Relaxed structures from a DFT study of these cases:
- bulk wurtzite AlN; stress-free
- bulk fcc Ni; stress-free
- a shorted capacitor of wurtzite AlN (0001) between Ni(110) electrodes; 8 cation planes thick, fcc Ni strained to fit the film, abrupt single-domain model

They can include metastable forms, forms that only their symmetry keeps from distorting, and reference structures, such as a clean host or a free molecule. Many lattices were held, and may come from another functional. Learned potentials proposed many of the starting structures, and made any amorphous part.

A periodic stack of film and electrode (64 Al, 64 N and 56 Ni atoms, net moment 38.7 μB), relaxed in r2SCAN+rVV10 with its third lattice vector free:
184
Lattice="-1.5503 8.0558 0 -7.7517 -2.6853 0 0.1033 -4.1511 29.1457" pbc="T T T"
Al -7.753 2.675 0.001
Al -3.174 5.378 0.049
Al -6.111 -0.008 0.059
Al -3.027 -0.03 0.075
Al -9.294 5.344 0.081
Al -6.247 5.358 0.078
N -7.748 2.676 1.922
N -4.615 2.678 1.912
N -1.515 2.675 1.909
N -3.093 5.354 1.936
N -7.731 -2.714 1.968
N -6.16 -0.005 1.964
N -3.057 -0.018 1.97
N -6.198 5.358 1.974
Al -6.185 -1.798 2.535
Al -7.724 0.888 2.504
Al -4.611 0.892 2.516
Al -1.52 0.892 2.524
Al -6.182 3.558 2.5
Al -3.069 3.56 2.506
Al -4.641 6.248 2.533
Al -1.536 6.241 2.53
N -6.181 -1.803 4.433
N -7.728 0.883 4.413
N -4.621 0.886 4.42
N -1.523 0.888 4.425
N -6.177 3.56 4.412
N -3.073 3.566 4.412
N -4.627 6.249 4.431
N -1.53 6.247 4.427
Al -7.73 -2.7 5.003
Al -6.175 -0.009 4.995
Al -3.073 -0.012 4.999
Al -7.726 2.67 4.999
Al -4.625 2.673 4.997
Al -1.523 2.675 5.001
Al -6.18 5.352 4.998
Al -3.078 5.352 5.006
N -7.729 -2.7 6.904
N -6.176 -0.012 6.898
N -3.075 -0.013 6.902
N -7.726 2.672 6.901
N -4.625 2.673 6.9
N -1.525 2.673 6.901
N -6.177 5.355 6.902
N -3.076 5.355 6.906
Al -6.178 -1.803 7.476
Al -3.077 -1.804 7.48
Al -7.726 0.882 7.478
Al -4.626 0.882 7.477
Al -1.525 0.882 7.479
Al -6.176 3.566 7.48
Al -3.075 3.565 7.48
Al -1.525 6.252 7.481
N -6.178 -1.803 9.381
N -3.075 -1.802 9.384
N -7.725 0.881 9.377
N -4.626 0.881 9.38
N -1.525 0.883 9.382
N -6.175 3.566 9.384
N -3.073 3.565 9.381
N -1.524 6.253 9.385
Al -7.728 -2.697 9.963
Al -4.628 -2.698 9.958
Al -6.178 -0.013 9.96
Al -3.074 -0.01 9.961
Al -7.725 2.668 9.96
Al -4.622 2.67 9.959
Al -1.521 2.673 9.961
Al -3.075 5.355 9.959
N -7.732 -2.696 11.872
N -4.63 -2.698 11.862
N -6.181 -0.013 11.862
N -3.075 -0.008 11.867
N -7.726 2.662 11.861
N -4.619 2.668 11.86
N -1.52 2.673 11.863
N -3.075 5.353 11.861
Al -6.179 -1.798 12.444
Al -3.074 -1.802 12.429
Al -4.634 0.879 12.443
Al -6.173 3.56 12.426
Al -3.069 3.561 12.443
Al -1.521 6.248 12.433
Al -7.727 0.876 12.461
Al -1.53 0.893 12.455
N -7.716 -4.493 14.332
N -3.072 -1.8 14.327
N -4.646 0.872 14.345
N -6.168 3.554 14.317
N -3.066 3.56 14.344
N -6.181 -1.799 14.352
N -7.727 0.872 14.375
N -1.535 0.906 14.37
Al -7.737 -2.703 14.897
Al -4.621 -2.716 14.882
Al -3.09 -0.01 14.913
Al -7.711 2.671 14.925
Al -4.621 2.665 14.917
Al -3.071 5.354 14.898
Al -6.181 -0.017 14.966
Al -1.528 2.696 14.99
N -7.757 -2.704 16.794
N -4.624 -2.734 16.763
N -1.521 -2.688 16.78
N -3.098 -0.012 16.809
N -7.694 2.684 16.819
N -4.598 2.653 16.802
N -6.18 -0.04 16.918
N -1.518 2.721 16.956
Al -7.728 -4.492 17.388
Al -6.164 -1.885 17.353
Al -3.089 -1.832 17.353
Al -1.53 0.88 17.409
Al -4.604 0.886 17.496
Al -6.145 3.551 17.471
Al -3.15 3.635 17.508
Al -7.687 0.961 17.584
Ni -6.188 -0.463 19.357
Ni -1.652 3.04 19.353
Ni -7.283 -5.294 19.549
Ni -3.415 -3.825 19.507
Ni -6.758 -2.92 19.473
Ni -5.603 1.905 19.488
Ni -2.859 -1.548 19.633
Ni -2.304 0.726 19.594
Ni -1.469 -3.25 20.637
Ni -4.84 -2.191 20.61
Ni -8.078 -1.256 20.607
Ni -4.267 0.163 20.616
Ni -7.505 1.131 20.601
Ni -3.639 2.493 20.593
Ni -5.374 -4.535 20.651
Ni -0.898 -0.916 20.678
Ni -6.169 -0.539 21.833
Ni -1.685 3.141 21.826
Ni -3.435 -3.892 21.936
Ni -6.742 -2.89 21.919
Ni -5.572 1.819 21.918
Ni -7.311 -5.244 21.967
Ni -2.869 -1.554 21.973
Ni -2.28 0.798 21.954
Ni -4.816 -2.218 23.124
Ni -8.096 -1.206 23.117
Ni -4.222 0.138 23.127
Ni -7.507 1.14 23.112
Ni -3.619 2.493 23.124
Ni -5.379 -4.567 23.157
Ni -1.503 -3.233 23.192
Ni -0.932 -0.89 23.162
Ni -6.156 -0.52 24.333
Ni -7.324 -5.261 24.441
Ni -3.451 -3.889 24.429
Ni -6.76 -2.893 24.366
Ni -2.877 -1.555 24.41
Ni -2.267 0.801 24.417
Ni -5.561 1.822 24.383
Ni -1.679 3.162 24.371
Ni -5.416 -4.565 25.624
Ni -4.885 -2.169 25.565
Ni -8.062 -1.221 25.578
Ni -0.908 -0.92 25.614
Ni -4.216 0.17 25.604
Ni -7.458 1.13 25.607
Ni -3.618 2.491 25.586
Ni -1.515 -3.24 25.748
Ni -6.83 -2.959 26.847
Ni -2.937 -1.443 26.79
Ni -6.137 -0.514 26.807
Ni -1.654 3.001 26.807
Ni -3.69 -3.685 26.881
Ni -5.446 1.947 26.864
Ni -7.167 -5.421 27.008
Ni -2.134 0.727 26.966
N -2.922 -0.556 28.546
N -7.552 -3.263 28.629
N -4.451 -3.276 28.645
N -1.393 -3.277 28.604
N -1.49 2.078 28.566
N -6.129 -5.935 28.666
N -6.088 -0.577 28.691
N -4.616 2.098 28.657
Al -4.508 -1.474 29.129
Al -1.364 -1.485 29.127
